Relaxed structures: amorphous Y0.8Al0.2O0.91N0.39 on 4H-SiC

The learned potential PET-MAD made the insulator by melting and quenching. DFT then relaxed each cell, the stacks only partly.

A periodic stack with two interfaces, and hydrogen caps where the channel is cut (Al9C120H24N21O48Si120Y36), relaxed in r2SCAN:
378
Lattice="9.2284 5.328 0 -9.2284 5.328 0 0 0 47.4124" pbc="T T T"
Si 4.626 2.679 0.03
Si -6.128 5.297 0.009
Si -3.105 5.281 0.02
Si 1.539 7.983 0.038
Si 0.053 10.572 0.008
Si -4.604 2.658 0.112
C -0.008 1.747 0.574
C 3.066 1.772 0.588
C 1.538 4.439 0.57
C -1.536 4.46 0.645
C 4.631 4.457 0.595
C -3.067 7.092 0.586
C 0.002 7.115 0.623
C 3.079 7.078 0.612
C -1.517 9.76 0.625
C -3.068 1.79 0.66
C -7.649 4.415 0.662
C -4.621 4.422 0.676
Si -3.073 1.777 2.523
Si -0.004 1.77 2.489
Si 3.07 1.775 2.501
Si -4.615 4.436 2.542
Si -1.537 4.443 2.513
Si 1.542 4.44 2.486
Si 4.615 4.448 2.49
Si -3.068 7.102 2.494
Si -0.003 7.107 2.507
Si 3.077 7.092 2.512
Si -1.536 9.764 2.504
Si 1.546 9.762 2.529
C -1.538 0.888 3.142
C 1.538 0.888 3.142
C -6.152 3.552 3.142
C -3.076 3.552 3.142
C 0 3.552 3.142
C 3.076 3.552 3.142
C 6.152 3.552 3.142
C -4.614 6.216 3.142
C -1.538 6.216 3.142
C 1.538 6.216 3.142
C 4.614 6.216 3.142
C 0 8.88 3.142
Si -1.538 0.888 5.036
Si 1.538 0.888 5.036
Si -6.152 3.552 5.036
Si -3.076 3.552 5.036
Si 0 3.552 5.036
Si 3.076 3.552 5.036
Si 6.152 3.552 5.036
Si -4.614 6.216 5.036
Si -1.538 6.216 5.036
Si 1.538 6.216 5.036
Si 4.614 6.216 5.036
Si 0 8.88 5.036
C -3.076 1.776 5.666
C 0 1.776 5.666
C 3.076 1.776 5.666
C -7.69 4.44 5.666
C -4.614 4.44 5.666
C -1.538 4.44 5.666
C 1.538 4.44 5.666
C 4.614 4.44 5.666
C 7.69 4.44 5.666
C -3.076 7.104 5.666
C 0 7.104 5.666
C 3.076 7.104 5.666
Si -3.076 1.776 7.554
Si 0 1.776 7.554
Si 3.076 1.776 7.554
Si -7.69 4.44 7.554
Si -4.614 4.44 7.554
Si -1.538 4.44 7.554
Si 1.538 4.44 7.554
Si 4.614 4.44 7.554
Si 7.69 4.44 7.554
Si -3.076 7.104 7.554
Si 0 7.104 7.554
Si 3.076 7.104 7.554
C 0 0 8.178
C -4.614 2.664 8.178
C -1.538 2.664 8.178
C 1.538 2.664 8.178
C 4.614 2.664 8.178
C -6.152 5.328 8.178
C -3.076 5.328 8.178
C 0 5.328 8.178
C 3.076 5.328 8.178
C 6.152 5.328 8.178
C -1.538 7.992 8.178
C 1.538 7.992 8.178
Si 0 0 10.071
Si -4.614 2.664 10.071
Si -1.538 2.664 10.071
Si 1.538 2.664 10.071
Si 4.614 2.664 10.071
Si -6.152 5.328 10.071
Si -3.076 5.328 10.071
Si 0 5.328 10.071
Si 3.076 5.328 10.071
Si 6.152 5.328 10.071
Si -1.538 7.992 10.071
Si 1.538 7.992 10.071
C -3.076 1.776 10.702
C 0 1.776 10.702
C 3.076 1.776 10.702
C -7.69 4.44 10.702
C -4.614 4.44 10.702
C -1.538 4.44 10.702
C 1.538 4.44 10.702
C 4.614 4.44 10.702
C 7.69 4.44 10.702
C -3.076 7.104 10.702
C 0 7.104 10.702
C 3.076 7.104 10.702
H -3.076 1.776 11.772
H 0 1.776 11.772
H 3.076 1.776 11.772
H -7.69 4.44 11.772
H -4.614 4.44 11.772
H -1.538 4.44 11.772
H 1.538 4.44 11.772
H 4.614 4.44 11.772
H 7.69 4.44 11.772
H -3.076 7.104 11.772
H 0 7.104 11.772
H 3.076 7.104 11.772
H -3.076 1.776 15.632
H 0 1.776 15.632
H 3.076 1.776 15.632
H -7.69 4.44 15.632
H -4.614 4.44 15.632
H -1.538 4.44 15.632
H 1.538 4.44 15.632
H 4.614 4.44 15.632
H 7.69 4.44 15.632
H -3.076 7.104 15.632
H 0 7.104 15.632
H 3.076 7.104 15.632
C -3.076 1.776 16.702
C 0 1.776 16.702
C 3.076 1.776 16.702
C -7.69 4.44 16.702
C -4.614 4.44 16.702
C -1.538 4.44 16.702
C 1.538 4.44 16.702
C 4.614 4.44 16.702
C 7.69 4.44 16.702
C -3.076 7.104 16.702
C 0 7.104 16.702
C 3.076 7.104 16.702
Si 0 0 17.333
Si -4.614 2.664 17.333
Si -1.538 2.664 17.333
Si 1.538 2.664 17.333
Si 4.614 2.664 17.333
Si -6.152 5.328 17.333
Si -3.076 5.328 17.333
Si 0 5.328 17.333
Si 3.076 5.328 17.333
Si 6.152 5.328 17.333
Si -1.538 7.992 17.333
Si 1.538 7.992 17.333
C 0 0 19.227
C -4.614 2.664 19.227
C -1.538 2.664 19.227
C 1.538 2.664 19.227
C 4.614 2.664 19.227
C -6.152 5.328 19.227
C -3.076 5.328 19.227
C 0 5.328 19.227
C 3.076 5.328 19.227
C 6.152 5.328 19.227
C -1.538 7.992 19.227
C 1.538 7.992 19.227
Si -3.076 1.776 19.85
Si 0 1.776 19.85
Si 3.076 1.776 19.85
Si -7.69 4.44 19.85
Si -4.614 4.44 19.85
Si -1.538 4.44 19.85
Si 1.538 4.44 19.85
Si 4.614 4.44 19.85
Si 7.69 4.44 19.85
Si -3.076 7.104 19.85
Si 0 7.104 19.85
Si 3.076 7.104 19.85
C -3.076 1.776 21.738
C 0 1.776 21.738
C 3.076 1.776 21.738
C -7.69 4.44 21.738
C -4.614 4.44 21.738
C -1.538 4.44 21.738
C 1.538 4.44 21.738
C 4.614 4.44 21.738
C 7.69 4.44 21.738
C -3.076 7.104 21.738
C 0 7.104 21.738
C 3.076 7.104 21.738
Si -1.538 0.888 22.369
Si 1.538 0.888 22.369
Si -6.152 3.552 22.369
Si -3.076 3.552 22.369
Si 0 3.552 22.369
Si 3.076 3.552 22.369
Si 6.152 3.552 22.369
Si -4.614 6.216 22.369
Si -1.538 6.216 22.369
Si 1.538 6.216 22.369
Si 4.614 6.216 22.369
Si 0 8.88 22.369
C -1.538 0.888 24.262
C 1.538 0.888 24.262
C -6.152 3.552 24.262
C -3.076 3.552 24.262
C 0 3.552 24.262
C 3.076 3.552 24.262
C 6.152 3.552 24.262
C -4.614 6.216 24.262
C -1.538 6.216 24.262
C 1.538 6.216 24.262
C 4.614 6.216 24.262
C 0 8.88 24.262
Si 0.007 7.093 24.846
Si 0.006 1.782 24.886
Si 3.076 1.783 24.918
Si -7.686 4.444 24.88
Si -4.61 4.445 24.897
Si -1.538 4.439 24.887
Si 1.534 4.438 24.909
Si 4.601 4.434 24.947
Si 7.689 4.447 24.866
Si -3.088 7.096 24.873
Si 3.078 7.105 24.888
Si 6.144 7.096 24.914
C -0.002 1.792 26.76
C 3.07 1.775 26.809
C -7.699 4.446 26.76
C -1.553 4.447 26.76
C -4.609 4.467 26.788
C 1.514 4.454 26.78
C 7.693 4.451 26.832
C -3.09 7.088 26.823
C 0.002 7.088 26.76
C 3.064 7.119 26.753
C 6.142 7.087 26.825
C 4.591 4.414 26.863
Si -1.54 7.977 27.051
Si 0.033 0.044 27.393
Si -4.643 2.686 27.377
Si -1.531 2.678 27.35
Si 1.534 2.695 27.433
Si -6.163 5.33 27.398
Si 1.532 8.007 27.351
Si -3.064 5.308 27.461
Si -0.031 5.3 27.469
Si 3.035 5.347 27.477
Si 6.111 5.295 27.538
Si -4.637 7.945 27.578
O 0.084 0.107 29.031
O 1.507 2.665 29.047
O -4.687 2.792 29.004
O -1.52 2.838 28.998
O -6.255 5.222 29.036
O 1.436 7.92 29.004
O -2.922 5.275 29.122
N 6.185 5.216 29.247
N -0.121 5.404 29.187
N 2.902 5.47 29.157
N -4.557 7.759 29.279
Al 1.381 6.231 29.748
Al -1.485 4.423 29.899
Y -3.084 1.918 30.247
Y 4.308 4.313 30.296
Y 1.658 1.083 30.375
Y 2.99 8.876 30.43
Y -1.237 9.696 30.402
Y -3.628 6.657 30.948
O 1.637 6.836 31.422
O -1.5 7.769 31.409
O 0.923 9.73 31.522
N -2.115 3.802 31.562
O 4.425 7.516 31.594
O -5.366 5.232 31.828
O 7.222 5.866 31.829
O 1.218 2.025 32.321
O 4.984 3.04 32.288
O 3.508 5.177 32.505
Al 3.074 6.848 32.497
Y 0.255 7.967 32.682
Y -0.965 2.442 32.896
Y -3.997 3.632 33.167
Y 2.236 3.595 33.347
Y 5.72 4.966 33.334
N 2.796 8.208 33.698
Y -6.585 5.292 33.854
O -2.821 1.878 34.183
N 0.228 3.933 34.425
O 3.067 2.309 34.841
N -4.409 5.055 34.828
O 0.249 7.175 34.775
O -2.26 9.255 34.759
O -8.531 5.464 35.095
Y -3.882 7.179 35.129
O 4.24 5.275 35.266
Al -0.075 5.528 35.438
Y 2.746 7.141 35.752
Y 0.338 2.188 35.965
Y -0.374 9.092 35.978
Y 6.236 6.034 36.289
Y 3.228 3.777 36.613
O 1.448 5.456 36.559
Y -3.153 4.119 36.682
N -1.551 5.777 36.655
O 4.64 7.446 37.033
N -1.549 2.303 37.082
N -4.446 7.696 37.202
O 2.202 8.573 37.381
O 1.614 2.706 37.639
N 7.534 4.404 37.645
Y -2.429 7.545 38.22
Y -0.063 4.912 38.274
Al 3.797 8.389 38.297
Y -6.289 6.224 38.437
N -4.493 4.629 38.524
Y -0.942 0.839 38.86
O -0.251 6.966 39.029
N -8.175 5.458 39.434
Y 1.176 8.532 39.612
O 3.26 7.653 39.803
O -0.787 4.423 40.178
Al -4.15 5.285 40.248
O -2.968 6.708 40.267
O -5.606 6.416 40.48
O -1.476 1.254 40.906
Y -0.884 6.51 41.207
O -3.858 4.051 41.496
Y 1.02 0.864 41.644
O 0.442 8.227 41.636
Y 4.364 7.44 41.781
Y -4.478 7.889 41.771
Y -1.529 3.427 42.012
O 5.873 4.445 42.209
Al 7.094 5.696 42.33
O 0.387 2.581 42.922
O 8.66 5.192 43.008
N -0.71 5.311 42.995
O 3.168 3.488 43.12
N -2.98 1.813 43.206
O -7.005 5.4 43.257
N -4.047 6.58 43.402
N 3.092 7.924 43.426
Y 0.95 8.996 43.868
Y -4.756 4.485 44.09
Y 1.092 4.475 44.172
Y 4.935 4.4 44.443
Y -6.14 7.094 44.505
Y -1.963 6.296 44.599
Y -0.36 1.398 44.703
Al -3.089 1.876 45.064
Al 3.072 7.146 45.071
N 3.065 5.386 45.52
O 1.404 2.656 45.699
N -1.665 2.783 45.689
N 6.296 5.509 45.683
O -1.467 8.03 45.719
O 4.572 2.746 45.806
O -3.266 5.134 45.804
O -6.024 5.252 45.78
O -0.091 5.405 45.768
O 1.659 7.948 45.791
O 4.594 7.945 45.784
O 0.276 10.38 45.803
Si 3.084 5.305 47.282
Si -1.556 2.71 47.374
Si 1.504 2.663 47.394
Si -0.017 5.347 47.397
Si 6.206 5.352 47.371
Si -1.518 8.014 47.354

A periodic stack with two interfaces, and hydrogen caps where the channel is cut (Al9C120H24N21O48Si120Y36), relaxed in r2SCAN:
378
Lattice="9.2284 5.328 0 -9.2284 5.328 0 0 0 47.4914" pbc="T T T"
Si -6.162 5.367 0.019
Si 4.597 7.995 0.041
Si 4.591 2.673 0.112
Si -1.563 2.677 0.307
C 0.016 1.823 0.608
C -4.626 4.444 0.638
C 1.535 4.442 0.595
C -7.699 4.464 0.62
C -1.587 4.454 0.643
C 4.63 4.46 0.611
C -3.084 7.107 0.631
C -0.003 7.066 0.572
C 3.048 7.092 0.553
C 6.145 7.061 0.575
C -1.508 9.759 0.592
C 3.06 1.788 0.688
Si 0.01 1.784 2.542
Si 3.07 1.78 2.538
Si -4.618 4.443 2.515
Si -1.548 4.449 2.545
Si 1.543 4.444 2.487
Si 4.62 4.449 2.493
Si -3.076 7.103 2.515
Si 0.007 7.097 2.47
Si 3.061 7.098 2.474
Si 6.148 7.088 2.522
Si -1.534 9.76 2.483
Si 1.533 9.762 2.495
C -1.538 0.888 3.142
C 1.538 0.888 3.142
C -6.152 3.552 3.142
C -3.076 3.552 3.142
C 0 3.552 3.142
C 3.076 3.552 3.142
C 6.152 3.552 3.142
C -4.614 6.216 3.142
C -1.538 6.216 3.142
C 1.538 6.216 3.142
C 4.614 6.216 3.142
C 0 8.88 3.142
Si -1.538 0.888 5.036
Si 1.538 0.888 5.036
Si -6.152 3.552 5.036
Si -3.076 3.552 5.036
Si 0 3.552 5.036
Si 3.076 3.552 5.036
Si 6.152 3.552 5.036
Si -4.614 6.216 5.036
Si -1.538 6.216 5.036
Si 1.538 6.216 5.036
Si 4.614 6.216 5.036
Si 0 8.88 5.036
C -3.076 1.776 5.666
C 0 1.776 5.666
C 3.076 1.776 5.666
C -7.69 4.44 5.666
C -4.614 4.44 5.666
C -1.538 4.44 5.666
C 1.538 4.44 5.666
C 4.614 4.44 5.666
C 7.69 4.44 5.666
C -3.076 7.104 5.666
C 0 7.104 5.666
C 3.076 7.104 5.666
Si -3.076 1.776 7.554
Si 0 1.776 7.554
Si 3.076 1.776 7.554
Si -7.69 4.44 7.554
Si -4.614 4.44 7.554
Si -1.538 4.44 7.554
Si 1.538 4.44 7.554
Si 4.614 4.44 7.554
Si 7.69 4.44 7.554
Si -3.076 7.104 7.554
Si 0 7.104 7.554
Si 3.076 7.104 7.554
C 0 0 8.178
C -4.614 2.664 8.178
C -1.538 2.664 8.178
C 1.538 2.664 8.178
C 4.614 2.664 8.178
C -6.152 5.328 8.178
C -3.076 5.328 8.178
C 0 5.328 8.178
C 3.076 5.328 8.178
C 6.152 5.328 8.178
C -1.538 7.992 8.178
C 1.538 7.992 8.178
Si 0 0 10.071
Si -4.614 2.664 10.071
Si -1.538 2.664 10.071
Si 1.538 2.664 10.071
Si 4.614 2.664 10.071
Si -6.152 5.328 10.071
Si -3.076 5.328 10.071
Si 0 5.328 10.071
Si 3.076 5.328 10.071
Si 6.152 5.328 10.071
Si -1.538 7.992 10.071
Si 1.538 7.992 10.071
C -3.076 1.776 10.702
C 0 1.776 10.702
C 3.076 1.776 10.702
C -7.69 4.44 10.702
C -4.614 4.44 10.702
C -1.538 4.44 10.702
C 1.538 4.44 10.702
C 4.614 4.44 10.702
C 7.69 4.44 10.702
C -3.076 7.104 10.702
C 0 7.104 10.702
C 3.076 7.104 10.702
H -3.076 1.776 11.772
H 0 1.776 11.772
H 3.076 1.776 11.772
H -7.69 4.44 11.772
H -4.614 4.44 11.772
H -1.538 4.44 11.772
H 1.538 4.44 11.772
H 4.614 4.44 11.772
H 7.69 4.44 11.772
H -3.076 7.104 11.772
H 0 7.104 11.772
H 3.076 7.104 11.772
H -3.076 1.776 15.632
H 0 1.776 15.632
H 3.076 1.776 15.632
H -7.69 4.44 15.632
H -4.614 4.44 15.632
H -1.538 4.44 15.632
H 1.538 4.44 15.632
H 4.614 4.44 15.632
H 7.69 4.44 15.632
H -3.076 7.104 15.632
H 0 7.104 15.632
H 3.076 7.104 15.632
C -3.076 1.776 16.702
C 0 1.776 16.702
C 3.076 1.776 16.702
C -7.69 4.44 16.702
C -4.614 4.44 16.702
C -1.538 4.44 16.702
C 1.538 4.44 16.702
C 4.614 4.44 16.702
C 7.69 4.44 16.702
C -3.076 7.104 16.702
C 0 7.104 16.702
C 3.076 7.104 16.702
Si 0 0 17.333
Si -4.614 2.664 17.333
Si -1.538 2.664 17.333
Si 1.538 2.664 17.333
Si 4.614 2.664 17.333
Si -6.152 5.328 17.333
Si -3.076 5.328 17.333
Si 0 5.328 17.333
Si 3.076 5.328 17.333
Si 6.152 5.328 17.333
Si -1.538 7.992 17.333
Si 1.538 7.992 17.333
C 0 0 19.227
C -4.614 2.664 19.227
C -1.538 2.664 19.227
C 1.538 2.664 19.227
C 4.614 2.664 19.227
C -6.152 5.328 19.227
C -3.076 5.328 19.227
C 0 5.328 19.227
C 3.076 5.328 19.227
C 6.152 5.328 19.227
C -1.538 7.992 19.227
C 1.538 7.992 19.227
Si -3.076 1.776 19.85
Si 0 1.776 19.85
Si 3.076 1.776 19.85
Si -7.69 4.44 19.85
Si -4.614 4.44 19.85
Si -1.538 4.44 19.85
Si 1.538 4.44 19.85
Si 4.614 4.44 19.85
Si 7.69 4.44 19.85
Si -3.076 7.104 19.85
Si 0 7.104 19.85
Si 3.076 7.104 19.85
C -3.076 1.776 21.738
C 0 1.776 21.738
C 3.076 1.776 21.738
C -7.69 4.44 21.738
C -4.614 4.44 21.738
C -1.538 4.44 21.738
C 1.538 4.44 21.738
C 4.614 4.44 21.738
C 7.69 4.44 21.738
C -3.076 7.104 21.738
C 0 7.104 21.738
C 3.076 7.104 21.738
Si -1.538 0.888 22.369
Si 1.538 0.888 22.369
Si -6.152 3.552 22.369
Si -3.076 3.552 22.369
Si 0 3.552 22.369
Si 3.076 3.552 22.369
Si 6.152 3.552 22.369
Si -4.614 6.216 22.369
Si -1.538 6.216 22.369
Si 1.538 6.216 22.369
Si 4.614 6.216 22.369
Si 0 8.88 22.369
C -1.538 0.888 24.262
C 1.538 0.888 24.262
C -6.152 3.552 24.262
C -3.076 3.552 24.262
C 0 3.552 24.262
C 3.076 3.552 24.262
C 6.152 3.552 24.262
C -4.614 6.216 24.262
C -1.538 6.216 24.262
C 1.538 6.216 24.262
C 4.614 6.216 24.262
C 0 8.88 24.262
Si 3.079 1.783 24.843
Si -4.601 4.431 24.841
Si -0.013 1.779 24.902
Si -1.532 4.44 24.925
Si 1.533 4.448 24.899
Si 4.618 4.435 24.911
Si 7.684 4.436 24.924
Si -3.063 7.098 24.905
Si 0.002 7.11 24.934
Si 3.074 7.096 24.905
Si 6.159 7.096 24.907
Si 1.531 9.759 24.857
C -4.595 4.412 26.745
C 0.005 1.767 26.785
C 3.084 1.781 26.79
C -1.519 4.432 26.814
C 4.607 4.41 26.799
C 1.541 4.463 26.775
C -3.067 7.063 26.774
C 0.015 7.144 26.845
C 3.083 7.104 26.797
C 6.167 7.089 26.782
C -1.545 9.75 26.818
C 1.538 9.759 26.816
Si -6.125 5.31 27.013
Si 1.519 2.701 27.36
Si 9.198 5.327 27.424
Si 0.01 5.364 27.439
Si -4.56 7.958 27.403
Si 4.634 7.954 27.375
Si -1.525 2.647 27.502
Si -3.06 5.293 27.479
Si 3.084 5.333 27.452
Si 6.135 5.311 27.452
Si -1.581 7.971 27.534
Si 1.583 7.985 27.504
O -4.502 2.74 29.001
O 1.582 2.734 28.992
O -4.521 7.795 29.049
O -9.193 5.315 29.059
O 6.074 5.275 29.066
O 3.119 5.408 29.062
O 0.091 5.462 29.072
N -1.533 2.622 29.224
N -3.193 5.165 29.177
N -1.754 7.836 29.231
O 1.681 8.107 29.165
Al -3.052 3.456 29.896
Al -3.161 6.811 29.948
Y -7.372 6.181 30.138
Y 0.165 3.732 30.373
Y 4.079 4.108 30.445
Y -0.053 7.45 30.411
Y 7.605 5.89 30.504
Y 3.51 8.095 30.845
O 3.275 2.133 31.302
O 2.078 4.292 31.549
O -6.239 4.775 31.474
N 0.418 1.571 31.608
N -3.418 2.824 31.627
O 5.724 4.909 31.769
N -3.294 6.662 31.834
O -0.507 9.162 31.949
O -0.089 5.694 32.007
Al -5.09 6.198 32.194
Al 1.647 5.613 32.566
N 2.968 6.88 32.655
Y -2.434 8.624 32.925
Y 1.784 2.629 33.056
Y -8.062 4.912 33.233
Y 5.366 6.555 33.213
Y -1.814 5.192 33.371
N -6.036 6.299 33.747
O 1.604 4.936 34.219
O -1.701 7.068 34.368
O 6.399 4.834 34.478
O 0.713 1.163 34.754
O 1.182 8.785 34.839
Y 2.539 7.079 34.931
N -1.053 3.982 35.24
O 4.65 7.013 35.399
Al 0.634 4.729 35.777
Y -6.415 6.633 35.835
Y -0.466 7.837 35.886
Y -0.413 2.06 36.344
O 4.326 2.85 36.549
Y 5.554 4.939 36.508
O 1.419 3.352 36.636
N 1.071 6.377 36.596
O -5.025 5.223 36.802
Y -3.635 3.406 36.922
O -2.408 1.429 37.334
O -1.929 8.406 37.461
Y -3.595 6.808 37.687
O 1.347 0.966 38.045
O -2.524 4.979 38.157
Y 2.934 3.269 38.404
N 4.284 5.118 38.498
Y 2.588 6.683 38.521
N 4.283 8.157 38.623
Y -6.248 4.809 38.736
O -5.095 6.909 39.246
Y -0.713 8.422 39.297
O 1.418 8.493 39.306
Y 5.782 6.568 39.412
Al -2.134 5.014 39.885
O 7.955 5.121 39.968
Y 0.495 1.313 40.201
O 1.777 3.132 40.283
N -1.357 3.406 40.549
N -1.08 6.528 40.493
O -7.022 5.328 40.742
O 2.244 6.149 40.685
O -3.608 5.199 40.863
Y 0.488 4.666 41.133
Y -5.3 6.327 41.584
Y 2.262 8.234 41.591
N 5.521 6.422 41.811
Y 7.31 5.121 42.016
Y -3.059 3.416 42.103
Y 3.56 5.036 42.112
Al -1.167 7.032 42.276
O -5.391 4.232 42.647
O 0.479 7.572 42.817
N -0.075 0.429 42.941
O -2.005 8.472 42.914
O 1.407 4.426 43.063
N 4.009 2.932 43.28
O -1.9 5.84 43.393
O 3.213 6.853 43.415
N -2.073 2.997 44.156
Y 0.017 2.095 44.36
Y 5.479 6.677 44.429
Y 1.325 6.137 44.5
Y -3.289 7.494 44.488
Y -0.343 9.297 44.565
Y -6 3.788 44.696
Al -1.752 4.705 44.812
Al 3.198 3.357 44.932
N 6.297 5.147 45.596
N -0.193 4.974 45.724
O 3.047 5.069 45.741
N 1.412 8.163 45.651
O 1.747 2.672 45.791
O -3.084 5.409 45.815
O -1.575 7.933 45.832
O 0.043 0.323 45.872
O -4.614 2.684 45.9
O -6.088 5.453 45.907
O 4.471 2.678 45.981
Si 6.201 5.242 47.285
Si -0.037 5.261 47.382
Si 3.082 5.289 47.425
Si 1.49 8.032 47.362
Si 0.012 0.045 47.484
Si 1.589 2.689 47.457
Si -3.124 5.347 47.473
Si -1.528 7.969 47.472
